Relaxed structures: Tm on AlAs(110)

The contact is strained to fit the semiconductor's face, in one or more orientations, and the learned potential PET-MAD chose the terminations. DFT then relaxed each cell, with the semiconductor's middle held.

A periodic cell with two interfaces (Al24As30Tm18), relaxed in r2SCAN:
72
Lattice="4.0138 5.6763 0 -4.0138 5.6763 0 0.3599 0.8703 38.1551" pbc="T T T"
Al -2.007 2.838 0
Al 2.007 2.838 0
As 0 4.257 0
As 0 9.934 0
Al 0 5.676 2.007
As -2.007 7.095 2.007
As 2.007 7.095 2.007
Al 0 11.353 2.007
As 0 4.257 4.014
Al -2.007 8.515 4.014
Al 2.007 8.515 4.014
As 0 9.934 4.014
Al 0 5.676 6.021
As -2.007 7.095 6.021
As 2.007 7.095 6.021
Al 0 11.353 6.021
Al -2.014 8.548 8.004
Al 2.022 8.54 8.001
As 0 4.298 8.103
As 0.008 9.941 8.053
As -2.013 7.112 9.998
As 2.012 7.091 9.981
Al 0.021 11.254 10.209
Al -0.02 5.614 10.304
Tm 0.009 2.914 11.433
Tm -0.005 8.582 11.457
Tm 2.102 5.85 12.646
Tm -2.029 5.866 12.787
As 2 3.094 13.413
As 1.974 8.695 13.389
Tm -0.032 2.01 15.023
Tm 0.026 9.609 15.149
As -2.011 5.944 16.122
Tm 0.64 6.354 17.159
Tm 1.864 2.885 17.801
Tm -1.369 3.539 17.787
Tm 3.758 5.777 18.025
Tm -1.754 6.021 19.947
Tm 0.381 8.727 20.149
Tm 1.305 5.098 20.501
Tm -0.425 1.999 20.887
As -1.858 8.45 21.91
As -1.32 4.343 22.038
As 1.575 6.853 22.718
Tm 0.387 9.547 23.577
Tm -1.085 6.491 23.71
Tm 0.403 3.334 24.121
As -3.356 6.239 25.426
Tm 1.976 6.746 25.427
Al -0.891 8.628 25.932
Al -2.081 3.906 26.084
As 0.033 5.092 26.25
Al 0.424 1.006 27.942
As 2.287 7.942 28.088
Al 0.265 6.496 28.249
As -1.601 8.055 28.203
As 0.385 10.886 30.019
Al -1.688 3.696 30.118
Al 2.419 3.771 30.175
As 0.349 5.063 30.195
Al 0.36 0.87 32.134
Al 0.36 6.547 32.134
As -1.647 7.966 32.134
As 2.367 7.966 32.134
Al -1.647 3.709 34.141
Al 2.367 3.709 34.141
As 0.36 5.128 34.141
As 0.36 10.804 34.141
Al 0.36 0.87 36.148
Al 0.36 6.547 36.148
As -1.647 7.966 36.148
As 2.367 7.966 36.148
